Relaxed surfaces of Ag2SbCuSe4 (I-4)

Miller indices refer to the conventional cell with roughly a = 6.0 Å, c = 11.4 Å. A slab's termination, or an adsorbate's site, needn't be the most stable one. Unless it was free, the lattice is the bulk crystal's, which may come from another functional.

A (101) slab (12 Ag, 6 Cu, 6 Sb and 24 Se atoms), relaxed in r2SCAN+rVV10 with the first 22 atoms held:
48
Lattice="5.9952 0 0 0 12.7796 0 0 0 30.2837" pbc="T T F"
Se 1.356 5.575 11.928
Se 4.354 11.965 11.928
Ag 2.998 3.577 12.495
Ag 0 9.967 12.495
Se 1.56 1.484 13.241
Se 4.557 7.874 13.241
Cu 0 6.069 13.818
Cu 2.998 12.459 13.818
Se 4.639 4.226 14.467
Se 1.641 10.616 14.467
Sb 0 2.171 15.142
Sb 2.998 8.561 15.142
Se 4.435 0.212 15.637
Se 1.438 6.601 15.637
Ag 2.998 4.663 16.465
Ag 0 11.053 16.465
Se 1.356 2.762 17.222
Se 4.354 9.152 17.222
Ag 2.998 0.765 17.789
Ag 0 7.155 17.789
Se 4.557 5.062 18.536
Se 1.56 11.451 18.536
Se 1.462 4.177 7.93
Se 4.323 10.38 8.009
Ag 5.943 12.189 8.467
Se 4.593 6.775 8.904
Se 1.983 0.72 9.029
Cu 2.811 2.981 9.297
Cu 5.598 8.837 9.277
Sb 0.052 4.924 9.821
Sb 2.899 11.232 9.941
Se 1.503 9.128 10.519
Se 4.682 2.896 10.592
Ag 0.253 0.761 11.034
Ag 3.257 7.163 11.066
Cu 0.128 3.397 19.168
Cu 3.11 9.775 19.229
Se 1.779 7.795 19.641
Se 4.677 1.529 19.667
Sb 5.929 12.182 20.367
Sb 3.033 5.717 20.486
Se 4.773 9.957 20.936
Ag 2.599 1.675 21.099
Se 1.346 3.954 21.101
Ag 5.893 7.403 21.245
Ag 2.89 11.287 21.825
Se 1.105 0.07 22.514
Se 4.139 6.311 22.603

A (114) slab (10 Ag, 5 Cu, 5 Sb and 20 Se atoms), relaxed in r2SCAN+rVV10 with the first 16 atoms held:
40
Lattice="8.4785 0 0 4.2393 10.1847 0 0 0 24.9766" pbc="T T F"
Se 10.656 5.543 10.571
Ag 2.12 2.925 10.723
Cu 6.359 2.925 10.723
Se 6.301 5.303 10.73
Sb 4.239 6.253 11.898
Ag 8.479 6.253 11.898
Se 8.335 8.896 11.938
Se 4.383 8.8 12.002
Se 6.417 2.014 12.92
Se 2.062 1.774 13.079
Cu 6.359 9.581 13.072
Ag 10.598 9.581 13.072
Ag 4.239 2.724 14.246
Sb 8.479 2.724 14.246
Se 4.095 5.367 14.287
Se 8.622 5.271 14.351
Se 4.203 6.023 6.846
Se 8.847 5.584 7.296
Sb 7.491 3.493 7.479
Ag 4.55 3.889 8.069
Ag 6.474 6.265 8.102
Se 6.424 8.913 8.211
Cu 10.929 6.301 8.328
Se 10.562 8.714 8.27
Sb 8.498 9.578 9.452
Ag 4.207 9.707 9.467
Se 8.339 2.234 9.551
Se 4.356 2.003 9.769
Se 6.41 8.558 15.265
Se 10.294 8.337 15.419
Ag 6.418 5.834 15.597
Cu 10.606 5.867 15.591
Ag 4.073 9.523 15.826
Se 4.15 1.643 16.689
Se 8.171 1.922 16.657
Cu 6.074 3.03 16.863
Ag 1.968 3.199 16.943
Sb 8.334 9.237 16.875
Se 3.014 5.381 17.724
Se 5.385 5.018 17.813

A (102) slab (12 Ag, 6 Cu, 6 Sb and 24 Se atoms), relaxed in r2SCAN+rVV10 with the first 16 atoms held:
48
Lattice="5.9952 0 0 0 16.4665 0 0 0 24.9394" pbc="T T F"
Se 1.438 3.538 11.309
Ag 2.998 1.436 11.47
Sb 2.998 5.553 11.47
Se 1.641 7.715 11.492
Cu 2.998 9.669 11.47
Se 1.56 11.564 11.504
Ag 2.998 13.786 11.47
Se 1.356 15.86 11.576
Se 4.435 9.589 13.364
Ag 0 3.37 13.525
Ag 0 7.486 13.525
Sb 0 11.603 13.525
Se 4.639 13.766 13.547
Cu 0 15.72 13.525
Se 4.557 1.148 13.559
Se 4.354 5.444 13.63
Se 1.437 8.079 7.083
Sb 3.263 9.882 7.171
Se 1.682 11.929 7.244
Se 1.374 3.973 7.27
Se 1.536 15.883 7.506
Ag 2.684 6.076 8.007
Ag 2.422 1.839 8.059
Cu 2.609 13.874 8.104
Cu 0.236 3.565 9.216
Ag 0.091 7.761 9.303
Ag 0.141 11.581 9.257
Se 4.554 13.757 9.334
Se 4.678 1.71 9.408
Sb 5.932 15.924 9.437
Se 4.667 5.445 9.488
Se 4.341 9.74 9.541
Se 1.575 15.498 15.35
Se 1.724 3.493 15.533
Sb 2.935 1.223 15.555
Se 1.509 7.222 15.575
Ag 3.022 9.337 15.596
Cu 3.113 5.485 15.678
Se 1.454 11.518 15.653
Ag 3.331 13.469 15.884
Ag 5.547 3.312 16.867
Ag 5.505 15.493 16.886
Cu 5.6 11.371 17.101
Se 4.406 5.487 17.64
Se 4.637 9.333 17.636
Se 4.272 1.181 17.655
Sb 0.21 7.308 17.838
Se 4.802 13.303 17.943

A (321) slab (14 Ag, 7 Cu, 7 Sb and 28 Se atoms), relaxed in r2SCAN+rVV10 with the first 22 atoms held:
56
Lattice="7.058 0 0 1.3847 17.4691 0 0 0 26.5728" pbc="T T F"
Se 3.25 6.809 11.148
Sb 1.385 16.44 11.313
Se 6.006 17.202 11.355
Ag 2.948 9.35 11.724
Se 7.589 10.348 11.914
Ag 4.512 2.259 12.135
Se 2.006 3.04 12.479
Cu 7.46 12.638 12.546
Se 5.215 13.385 12.793
Sb 1.965 5.547 12.958
Se 6.587 6.309 13
Ag 4.914 15.926 13.369
Se 2.496 16.924 13.559
Ag 6.477 8.835 13.78
Se 3.972 9.616 14.124
Cu 0.983 1.745 14.191
Se 5.796 2.492 14.438
Sb 3.931 12.124 14.603
Se 1.495 12.885 14.645
Ag 5.494 5.033 15.014
Se 3.077 6.032 15.204
Ag 1.385 15.412 15.425
Se 4.152 0.88 7.45
Sb 4.334 3.448 7.874
Se 1.877 4.04 8.009
Se 4.683 14.638 8.138
Ag 6.438 0.567 8.329
Se 6.252 7.489 9.112
Cu 5.112 16.683 9.166
Ag 6.775 14.176 9.321
Ag 1.382 6.161 9.398
Sb 6.571 10.023 9.523
Se 1.469 0.237 9.643
Se 4.11 10.632 9.786
Ag 0.832 2.817 10.059
Se 5.43 3.748 10.232
Ag 4.213 13.204 10.242
Cu 5.532 6.058 10.845
Se 1.616 13.907 10.909
Se 5.919 16.151 15.799
Cu 3.11 8.312 15.907
Se 0.752 8.93 16.119
Ag 7.056 11.366 16.144
Sb 4.432 1.228 16.215
Se 2.023 2.09 16.302
Se 4.91 12.602 16.882
Cu 4.284 14.865 16.851
Se 6.892 5.247 17.229
Ag 2.386 4.464 17.282
Ag 0.377 0.669 17.748
Se 2.446 15.744 17.796
Se 4.206 8.017 18.009
Sb 6.858 7.647 18.136
Cu 4.973 4.268 18.178
Se 5.317 1.95 18.47
Se 3.602 5.921 19.06

A (125) slab (12 Ag, 6 Cu, 6 Sb and 24 Se atoms), relaxed in r2SCAN+rVV10 with the first 19 atoms held:
48
Lattice="11.0318 0 0 2.8865 10.6474 0 0 0 24.4133" pbc="T T F"
Sb 9.031 5.221 10.222
Se 6.625 4.373 10.306
Cu 11.289 8.636 10.654
Se 9.116 7.691 10.86
Ag 10.66 1.404 11.085
Se 8.276 0.275 11.299
Ag 1.886 4.819 11.517
Se 10.479 3.923 11.876
Sb 4.144 8.234 11.949
Se 12.769 7.386 12.033
Cu 3.515 1.001 12.38
Se 1.342 0.057 12.587
Ag 5.773 4.416 12.812
Se 3.389 3.287 13.025
Ag 8.031 7.831 13.244
Se 5.592 6.936 13.602
Sb 7.402 0.599 13.675
Se 7.882 10.398 13.76
Cu 9.66 4.014 14.107
Se 8.056 0.701 7.516
Se 9.46 4.689 7.759
Cu 9.56 2.347 8.149
Sb 3.068 2.081 8.235
Ag 11.821 5.03 8.348
Se 11.477 9.113 8.253
Se 0.627 1.284 8.619
Ag 2.847 9.342 8.879
Se 3.064 4.555 9.112
Ag 7.02 1.914 9.525
Cu 5.009 5.766 9.487
Se 4.983 8.065 9.486
Ag 7.241 9.264 10.028
Se 4.491 1.146 10.179
Se 7.505 3.086 14.248
Ag 11.929 7.606 14.603
Se 9.584 6.31 14.784
Ag 0.318 0.175 15.096
Sb 2.427 3.766 15.37
Se 11.689 10.095 15.395
Se 11.13 2.793 15.476
Ag 3.364 0.088 15.808
Cu 4.844 7.111 15.95
Ag 5.815 3.469 16.079
Se 2.597 6.206 16.066
Sb 7.841 7.499 16.255
Se 4.43 9.272 16.731
Se 3.732 2.399 17.028
Se 6.334 5.753 17.214

A (215) slab (12 Ag, 6 Cu, 6 Sb and 24 Se atoms), relaxed in r2SCAN+rVV10 with the first 18 atoms held:
48
Lattice="11.0318 0 0 -2.8865 10.6474 0 0 0 24.4719" pbc="T T F"
Ag -0.629 7.232 10.365
Se 3.925 2.71 10.654
Sb 1.629 3.817 10.797
Se 3.218 10.209 11.045
Cu 3.887 0.402 11.228
Se 5.753 6.765 11.505
Se 7.91 3.22 11.709
Ag 3.258 7.635 11.66
Ag 5.516 4.22 12.092
Se 7.183 10.345 12.38
Sb 7.774 0.805 12.523
Se -1.669 7.196 12.772
Cu 7.145 8.037 12.955
Se 0.866 3.752 13.232
Se 3.023 0.208 13.436
Ag 9.403 4.622 13.387
Ag 0.629 1.207 13.818
Se 2.296 7.332 14.107
Se 2.685 8.614 7.028
Se 5.076 5.659 7.598
Se 7.562 2.021 7.904
Sb 1.383 10.578 7.906
Cu 3.187 6.767 8.349
Se 6.678 9.335 8.318
Ag 4.191 10.196 8.485
Ag 5.617 3.358 8.753
Se 8.841 5.728 8.915
Sb 6.637 6.946 9.1
Se -0.01 2.695 9.226
Cu 8.694 3.373 9.423
Se -0.282 9.748 9.675
Ag 0.084 0.16 9.893
Se 1.736 6.257 10.046
Sb 0.02 8.445 14.245
Ag 4.695 2.093 14.308
Se 4.453 4.644 14.519
Cu 2.043 4.99 14.921
Ag 4.096 8.921 14.889
Se 6.966 0.89 14.971
Se 6.467 8.063 15.265
Cu 8.658 2.36 15.587
Se 8.337 4.647 15.847
Ag -2.649 9.852 15.916
Se -0.248 1.812 16.276
Sb 6.045 5.701 16.303
Ag -0.315 5.762 16.4
Se -0.58 8.356 16.656
Se 1.211 3.762 16.78

A (123) slab (10 Ag, 5 Cu, 5 Sb and 20 Se atoms), relaxed in r2SCAN+rVV10 with the first 15 atoms held:
40
Lattice="7.058 0 0 -2.5462 13.1617 0 0 0 25.191" pbc="T T F"
Se -0.471 6.174 10.616
Ag 1.965 1.746 11.021
Se 3.077 4.111 11.441
Cu 2.948 12.859 11.567
Se 6.518 1.823 11.871
Sb -0.581 10.811 12.113
Se 0.703 13.006 12.34
Ag 2.948 8.763 12.658
Se 4.041 11.143 12.799
Ag -0.581 6.715 13.204
Se 0.531 9.08 13.624
Cu 2.948 4.667 13.75
Se 3.972 6.792 14.054
Sb 6.477 2.619 14.296
Se 0.703 4.813 14.523
Sb 4.572 0.981 7.357
Se 2.132 5.232 7.524
Se 5.643 3.244 7.825
Cu 0.897 3.309 7.861
Se 2.191 1.412 8.365
Ag -1.524 12.442 8.924
Se 2.998 12.56 9.192
Ag 1.97 10.259 9.451
Se -0.606 10.14 9.602
Sb 1.98 5.859 9.89
Cu -1.552 8.069 9.987
Se 3.213 8.12 10.091
Ag 5.462 3.706 10.367
Se 3.96 2.708 14.828
Ag 2.868 0.071 14.935
Ag 3.467 11.941 15.385
Se 0.495 0.925 15.783
Cu 0.366 9.978 15.88
Sb 3.808 7.974 16.357
Ag 4.354 4.493 16.503
Ag -0.151 6.194 16.483
Se -1.959 10.126 16.527
Se 1.347 11.87 16.775
Se 1.394 8.203 17.115
Se 4.838 6.376 18.043

A (112) slab (8 Ag, 4 Cu, 4 Sb and 16 Se atoms), relaxed in r2SCAN+rVV10 with the first 16 atoms held:
32
Lattice="7.058 0 0 0 8.4785 0 0 0 25.583" pbc="T T F"
Se 0.854 6.301 10.589
Se 4.471 0.144 10.763
Se 0.681 2.177 10.819
Se 4.402 4.095 10.855
Ag 1.965 0 11.604
Cu 5.494 2.12 11.604
Sb 1.965 4.239 11.604
Ag 5.494 6.359 11.604
Se 5.366 2.062 13.979
Se 1.925 4.383 14.153
Se 5.193 6.417 14.209
Se 1.856 8.335 14.245
Sb 6.477 0 14.994
Ag 2.948 2.12 14.994
Ag 6.477 4.239 14.994
Cu 2.948 6.359 14.994
Se 3.459 2.027 7.232
Se 0.005 4.331 7.381
Se 3.24 6.371 7.446
Se 6.945 8.308 7.478
Ag 1.007 2.117 8.16
Ag 4.654 4.229 8.164
Cu 0.941 6.279 8.175
Sb 4.503 8.442 8.207
Se 2.788 6.346 17.383
Se 6.33 0.026 17.57
Ag 3.764 0.27 17.553
Se 2.44 2.414 17.591
Ag 0.283 6.104 17.626
Se 5.949 4.036 17.658
Cu 0.166 2.133 17.809
Sb 3.659 4.364 18.781

A (323) slab (14 Ag, 7 Cu, 7 Sb and 28 Se atoms), relaxed in r2SCAN+rVV10 with the first 21 atoms held:
56
Lattice="11.0318 0 0 -4.144 12.089 0 0 0 24.7518" pbc="T T F"
Se 3.343 2.007 10.527
Se -0.755 3.299 10.723
Ag -1.886 11.715 10.708
Sb 9.403 0.928 11.088
Se 6.335 4.459 11.34
Cu 5.516 2.23 11.468
Ag 1.629 3.532 11.849
Se 2.481 6.036 11.763
Se -1.173 7.214 12.048
Ag 8.774 4.833 12.229
Se 5.761 8.506 12.244
Sb 4.887 6.135 12.609
Se 1.82 9.666 12.86
Cu 1 7.437 12.989
Se -2.035 11.243 13.283
Ag -2.887 8.738 13.37
Se 9.487 0.332 13.569
Ag 4.258 10.04 13.75
Se 5.389 1.624 13.765
Sb 0.372 11.342 14.13
Se 1.448 2.784 14.381
Se 1.163 2.905 7.161
Se 8.476 4.276 7.243
Se 4.155 5.299 7.991
Sb 3.58 2.841 8.05
Ag 0.591 0.838 8.388
Cu -0.549 4.075 8.406
Se 0.328 6.283 8.412
Se 3.812 9.132 8.478
Se 7.377 7.817 8.639
Ag 7.499 2.515 8.666
Ag 6.651 5.282 8.729
Se -0.358 10.175 9.23
Ag 2.734 7.037 9.34
Sb -1.281 7.88 9.578
Cu 5.634 8.903 9.866
Se 6.65 11.17 9.947
Ag 2.136 9.973 10.19
Se 6.944 0.688 10.295
Cu 0.616 0.499 14.564
Ag 3.84 3.452 14.764
Se 8.675 4.145 14.771
Ag 7.637 1.636 15.08
Se 5.189 5.587 15.128
Se 0.602 6.666 15.25
Cu 7.517 6.06 15.352
Ag 3.061 6.961 15.622
Sb -0.049 4.236 15.947
Se 8.103 8.209 15.983
Ag -0.409 8.828 16.301
Se 4.096 9.266 16.286
Se 0.712 11.101 16.635
Cu 3.064 11.377 16.573
Se 6.821 12.055 16.807
Se 8.758 0.832 17.317
Sb 6.371 9.496 17.43

A (116) slab (12 Ag, 6 Cu, 6 Sb and 24 Se atoms), relaxed in r2SCAN+rVV10 with the first 16 atoms held:
48
Lattice="8.4785 0 0 0 13.9135 0 0 0 23.5299" pbc="T T F"
Ag 0 4.577 10.639
Sb 4.239 4.577 10.639
Cu 2.12 11.534 10.639
Ag 6.359 11.534 10.639
Se 6.417 0.226 10.93
Se 2.062 13.877 11.047
Se 8.335 7.175 11.125
Se 4.383 7.07 11.172
Sb 0 0.702 12.358
Ag 4.239 0.702 12.358
Ag 2.12 7.659 12.358
Cu 6.359 7.659 12.358
Se 2.177 10.265 12.65
Se 4.095 3.3 12.844
Se 6.301 10.002 12.766
Se 0.144 3.195 12.891
Se 8.423 1.404 7.244
Se 1.933 7.834 7.32
Se 6.387 8.108 7.383
Sb 3.251 12.472 7.566
Se 4.613 0.649 7.675
Ag 0.209 12.974 8.053
Cu 2.056 5.798 8.229
Ag 6.405 5.761 8.182
Ag 2.207 1.206 8.476
Cu 6.73 1.095 8.765
Ag 4.07 8.267 8.84
Sb 8.427 8.417 8.84
Se 2.173 3.814 9.26
Se 6.279 3.584 9.359
Se 4.104 10.944 9.415
Se 0.115 10.894 9.503
Ag 0.054 9.979 14.109
Ag 6.424 3.503 14.224
Cu 2.13 3.573 14.206
Sb 4.227 10.715 14.161
Se 6.475 6.207 14.269
Se 1.889 5.985 14.418
Se 8.195 13.402 14.561
Se 4.227 13.246 14.712
Cu 6.183 0.665 15.004
Ag 4.15 7.18 14.958
Ag 1.932 0.72 15.109
Sb 8.386 6.573 16.06
Se 2.998 2.722 16.231
Se 4.026 9.434 16.218
Se 5.372 2.399 16.293
Se 0.142 9.016 16.436

A (121) slab (8 Ag, 4 Cu, 4 Sb and 16 Se atoms), relaxed in r2SCAN+rVV10 with the first 12 atoms held:
32
Lattice="7.058 0 0 0.5808 11.0165 0 0 0 25.6772" pbc="T T F"
Se 2.436 2.267 10.883
Sb 7.058 1.631 11.304
Se 1.262 6.322 11.707
Cu 6.075 5.575 11.956
Se 7.598 10.351 12.417
Ag 5.092 9.519 12.608
Se 5.947 3.361 12.816
Ag 3.529 2.447 13.26
Se 4.983 7.027 13.491
Sb 2.546 6.391 13.912
Se 3.228 0.065 14.316
Cu 1.564 10.335 14.564
Se 7.374 7.968 8.145
Se 3.243 10.367 8.245
Sb 4.909 7.332 8.343
Ag 7.535 10.485 8.51
Se 5.898 1.697 9.048
Cu 3.749 0.975 9.451
Se 5.345 5.213 9.7
Se 3.852 9.001 10.123
Ag 3.031 4.817 10.617
Ag 0.984 8.629 10.567
Se 2.647 4.119 15.106
Ag 6.868 3.182 15.167
Se 1.305 8.015 15.384
Ag 6.316 6.107 15.517
Se 6.881 0.605 16.189
Cu 4.565 4.005 16.441
Sb 4.992 10.981 16.623
Ag 1.224 2.555 17.459
Se 6.51 4.549 17.502
Se 3.718 2.174 17.768

A (110) slab (6 Ag, 3 Cu, 3 Sb and 12 Se atoms), relaxed in r2SCAN+rVV10 with the first 8 atoms held:
24
Lattice="7.058 0 0 -1.9655 6.7788 0 0 0 25.1996" pbc="T T F"
Se 3.83 2.605 11.439
Ag 3.529 0 11.497
Cu -0.983 3.389 11.497
Se -0.854 5.764 11.555
Se 0.041 2.548 13.473
Sb 0 0 13.617
Ag 2.546 3.389 13.617
Se 2.656 6.03 13.76
Se -0.424 5.826 6.878
Se 3.584 2.431 7.395
Ag 5.73 3.75 7.897
Cu 3.14 0.2 7.964
Ag -1.543 6.601 9.054
Se 2.816 6.025 9.299
Sb 2.529 3.461 9.421
Se 0.16 2.491 9.603
Se -0.633 5.938 15.645
Cu 3.541 0.066 15.768
Se 3.621 2.459 15.771
Ag -0.929 3.268 15.853
Ag 6.766 0.523 17.24
Se 2.579 6.008 17.729
Sb 2.742 3.444 18.02
Se 0.247 2.884 18.117

A (105) slab (20 Ag, 10 Cu, 10 Sb and 40 Se atoms), relaxed in r2SCAN+rVV10 with the first 28 atoms held:
80
Lattice="11.9904 0 0 -2.9976 16.0152 0 0 0 24.9622" pbc="T T F"
Cu 0 0.177 10.897
Cu 5.995 0.177 10.897
Se -1.641 11.461 11.264
Se 4.354 11.461 11.264
Sb 2.998 6.782 11.425
Sb 8.993 6.782 11.425
Se 4.557 1.913 11.657
Se 10.553 1.913 11.657
Ag 0 13.387 11.953
Ag 5.995 13.387 11.953
Se 1.641 8.77 12.277
Se 7.636 8.77 12.277
Ag 0 3.977 12.481
Ag 5.995 3.977 12.481
Se -1.56 15.389 12.613
Se 4.435 15.389 12.613
Cu 2.998 10.582 13.009
Cu 8.993 10.582 13.009
Se 4.354 5.85 13.377
Se 10.349 5.85 13.377
Sb 2.998 1.171 13.537
Sb 8.993 1.171 13.537
Se 1.56 12.317 13.77
Se 7.555 12.317 13.77
Ag 0 7.776 14.065
Ag 5.995 7.776 14.065
Se 1.641 3.159 14.39
Se 7.636 3.159 14.39
Se 4.558 13.191 7.499
Se 10.701 4.064 7.584
Se -1.441 13.176 7.554
Sb 11.151 1.608 8.045
Se 5.526 3.08 8.026
Se 1.52 10.68 8.198
Se 7.427 10.775 8.222
Ag 4.394 15.48 8.409
Ag 3.224 8.966 8.726
Ag 9.09 9.03 8.744
Ag -0.791 15.129 9.087
Cu 5.577 5.081 9.186
Cu -0.272 5.336 9.217
Se 7.1 1.731 9.339
Sb 3.02 12.444 9.266
Sb 8.993 12.484 9.297
Se 1.329 1.541 9.351
Ag 3.52 3.305 9.601
Se 4.819 7.29 9.64
Ag 9.396 3.149 9.654
Se -1.219 7.472 9.695
Se 7.583 14.427 10.125
Se 1.626 14.423 10.158
Ag 0.191 9.826 10.282
Ag 6.146 9.751 10.281
Se 1.593 4.826 10.481
Se 7.604 4.903 10.491
Ag 3.265 14.168 14.63
Ag 9.217 14.222 14.639
Se 4.546 9.829 14.663
Se -1.594 9.764 14.772
Cu 3.324 4.701 15.219
Cu 8.992 4.93 15.154
Se 4.569 0.296 15.386
Se 10.623 0.429 15.373
Ag 11.332 3.044 15.616
Ag 5.304 2.752 15.747
Sb 0.011 11.516 15.698
Sb 6.054 11.609 15.739
Se 1.778 6.592 15.771
Se 6.982 6.119 15.924
Ag 2.525 9.058 16.072
Cu -0.044 14.941 16.131
Cu 6.051 15.019 16.104
Ag 7.116 8.45 16.713
Se -1.475 13.338 16.734
Se 4.594 13.458 16.764
Se 5.007 5 16.852
Sb -0.421 7.103 16.882
Se 10.378 4.88 17.086
Se 1.283 10.676 17.607
Se 7.355 10.722 17.625

A (231) slab (14 Ag, 7 Cu, 7 Sb and 28 Se atoms), relaxed in r2SCAN+rVV10 with the first 24 atoms held:
56
Lattice="7.058 0 0 -1.3847 17.4691 0 0 0 27.2134" pbc="T T F"
Sb 0 1.029 11.377
Se 3.981 9.09 11.486
Ag 1.564 8.119 11.788
Se 5.633 16.06 12.135
Ag 3.127 15.21 12.2
Se 1.262 5.607 12.476
Cu 6.075 4.831 12.611
Se 3.017 12.613 12.701
Sb 0.581 11.922 13.022
Se 5.947 2.514 13.131
Ag 3.529 1.543 13.433
Ag 5.092 8.634 13.845
Se 0.54 9.484 13.78
Se 1.843 16.5 14.121
Se 4.983 6.037 14.346
Cu -0.402 15.724 14.256
Sb 2.546 5.346 14.667
Se -0.531 13.407 14.776
Ag 4.11 12.436 15.078
Se 2.506 2.908 15.425
Ag 0 2.057 15.49
Se 3.808 9.923 15.766
Cu 1.564 9.148 15.901
Se 5.563 16.93 15.991
Se 5.382 14.269 7.619
Sb 2.921 13.621 7.694
Se 1.294 16.676 8.133
Ag 5.631 16.705 8.38
Se 3.284 11.285 8.677
Se 5.864 1.358 9.168
Se 0.452 8.067 9.418
Sb 5.01 7.634 9.549
Cu 3.669 0.719 9.56
Ag 1.008 10.562 9.624
Se 1.88 14.985 9.726
Ag -0.968 14.514 10.116
Se 5.39 5.19 10.341
Se -0.753 12.041 10.847
Cu 4.017 11.372 10.908
Se 2.431 1.896 11.104
Ag 3.147 4.454 11.164
Ag 6.496 5.248 16.323
Sb 3.139 16.148 16.278
Se 1.484 6.8 16.44
Cu 3.941 2.013 17.043
Ag 0.346 12.805 17.078
Se 3.193 13.749 17.165
Se 5.828 3.168 17.507
Se 0.374 10.15 17.707
Ag -0.259 15.607 17.806
Sb 4.958 9.448 18.034
Se 1.863 17.467 17.991
Cu 5.108 13.437 18.476
Ag 1.779 11.891 19.264
Se 4.263 11.441 19.528
Se 0 13.845 19.594

A (103) slab (8 Ag, 4 Cu, 4 Sb and 16 Se atoms), relaxed in r2SCAN+rVV10 with the first 12 atoms held:
32
Lattice="5.9952 0 0 -2.9976 10.6167 0 0 0 26.8978" pbc="T T F"
Se 1.641 5.577 11.375
Cu 2.998 7.498 11.731
Se 1.56 9.351 12.131
Ag 0 0.921 12.528
Se 4.354 2.935 13.033
Ag 0 4.959 13.325
Se -1.56 7.053 13.573
Sb 0 8.998 14.121
Se 1.641 0.499 14.561
Cu 2.998 2.42 14.918
Se 1.56 4.273 15.318
Ag 2.998 6.459 15.715
Se 1.417 6.709 7.355
Sb 3.085 8.505 7.622
Se 1.626 10.598 8.119
Se 4.468 3.866 8.931
Cu -0.431 1.819 9.148
Ag -0.041 6.04 9.371
Se -1.654 8.032 9.879
Ag 0.053 9.951 10.028
Se 1.482 1.427 10.383
Sb 2.993 3.456 10.919
Se 1.458 8.646 16.181
Se 4.527 1.879 16.687
Ag -2.657 10.507 16.752
Sb -0.133 4.057 17.28
Cu -0.347 8.903 17.626
Se -1.099 6.558 17.734
Ag 2.535 1.115 18.215
Ag 2.924 5.199 18.462
Se -1.845 9.72 19.053
Se 1.362 3.382 19.198

A (111) slab (12 Ag, 6 Cu, 6 Sb and 24 Se atoms), relaxed in r2SCAN+rVV10 with the first 19 atoms held:
48
Lattice="8.4785 0 0 -4.2393 12.056 0 0 0 25.8328" pbc="T T F"
Sb 0 5.283 10.696
Ag 4.239 5.283 10.696
Se 4.095 0.677 11.169
Se 0.144 0.637 11.276
Cu 2.12 1.896 11.688
Ag 6.359 1.896 11.688
Se 2.177 9.213 12.019
Se -2.177 9.112 12.288
Ag 0 10.565 12.68
Sb 4.239 10.565 12.68
Se -0.144 5.96 13.153
Se 4.383 5.92 13.261
Cu -2.12 7.179 13.672
Ag 2.12 7.179 13.672
Se 2.177 2.44 14.003
Se 6.301 2.339 14.272
Ag 0 3.792 14.664
Sb 4.239 3.792 14.664
Se 4.095 11.243 15.137
Se -0.074 2.214 6.991
Se 4.454 1.856 7.393
Ag 2.107 2.518 8.109
Se -2.097 10.634 8.139
Cu 6.537 2.521 8.184
Se 2.131 10.502 8.37
Ag -0.023 0.188 8.581
Sb 0.01 11.807 8.778
Se 4.141 7.345 9.206
Se 0.18 7.364 9.29
Ag -2.147 8.527 9.706
Cu 2.237 8.526 9.712
Se 6.373 3.93 10.016
Se 2.1 3.835 10.323
Se 0.125 11.039 15.22
Ag 2.176 0.424 15.73
Cu 6.296 0.361 15.661
Se -2.048 7.741 15.999
Ag 4.062 8.796 15.964
Se 1.876 7.519 16.29
Cu 1.929 5.303 17.007
Ag 6.375 5.388 16.998
Sb -0.072 9.138 16.961
Se 4.027 4.268 17.171
Se 0.021 4.045 17.311
Ag 4.069 1.662 17.787
Se 6.409 0.537 18.013
Se 1.838 0.451 18.309
Sb -0.121 1.971 18.906

A (103) slab (8 Ag, 4 Cu, 4 Sb and 16 Se atoms), relaxed in r2SCAN+rVV10 with the first 12 atoms held:
32
Lattice="5.9952 0 0 -2.9976 10.6167 0 0 0 26.8545" pbc="T T F"
Sb 2.998 3.46 11.183
Se 1.641 5.577 11.623
Cu 2.998 7.498 11.98
Se 1.56 9.351 12.38
Ag 0 0.921 12.777
Se 4.354 2.935 13.281
Ag 0 4.959 13.573
Se -1.56 7.053 13.822
Sb 0 8.998 14.37
Se 1.641 0.499 14.81
Cu 2.998 2.42 15.166
Se 1.56 4.273 15.566
Se 1.524 6.895 7.219
Sb 3.27 8.74 7.733
Se 4.599 0.022 8.214
Ag 3.098 5.247 8.175
Cu -0.304 1.682 9.378
Se 4.789 3.896 9.418
Ag 0.301 6.43 9.473
Se -1.727 8.045 10.054
Ag 0.165 9.813 10.182
Se 1.585 1.365 10.644
Ag 3.219 6.292 16.05
Se 1.53 8.437 16.366
Se 4.543 1.837 16.933
Ag -2.747 10.423 17.025
Sb 0.038 3.893 17.623
Cu -0.276 7.868 17.682
Se -1.398 5.922 18.225
Ag 2.482 1.346 18.46
Se -1.213 9.593 18.867
Se 1.492 3.432 19.529

A (213) slab (10 Ag, 5 Cu, 5 Sb and 20 Se atoms), relaxed in r2SCAN+rVV10 with the first 15 atoms held:
40
Lattice="7.058 0 0 2.5462 13.1617 0 0 0 24.9688" pbc="T T F"
Sb 4.512 7.32 10.673
Se 7.017 11.772 10.989
Ag 8.041 9.368 11.219
Se 0.681 0.56 11.567
Ag 4.512 11.416 11.764
Se 4.402 2.404 12.096
Cu 5.494 0.302 12.31
Se 7.912 4.604 12.407
Sb 1.965 2.351 12.856
Se 4.471 6.802 13.172
Ag 5.494 4.399 13.402
Se 7.739 8.753 13.75
Ag 1.965 6.447 13.948
Se 4.402 10.597 14.279
Cu 5.494 8.495 14.494
Se 5.945 10.968 7.101
Se 2.537 12.553 7.665
Se 3.603 1.663 8.174
Cu 4.011 10.948 8.445
Se 7.176 3.578 8.497
Ag 6.719 9.093 8.523
Sb 7.22 12.62 8.566
Ag 1.168 1.305 9.044
Se 3.293 5.543 9.336
Ag 4.929 3.484 9.65
Cu 1.094 4.959 10.025
Se 7.02 7.17 10.06
Se 3.371 9.608 10.204
Se 7.975 12.872 14.616
Ag 5.462 12.738 15.026
Sb 9.001 10.558 15.105
Se 1.932 1.907 15.417
Ag 6.412 1.932 15.498
Se 5.115 4.038 15.979
Cu 2.802 3.954 16.08
Se 1.638 5.854 16.548
Se 5.48 8.006 16.837
Ag 2.944 8.004 17.097
Se 8.801 10.231 17.505
Sb 6.298 5.738 17.584
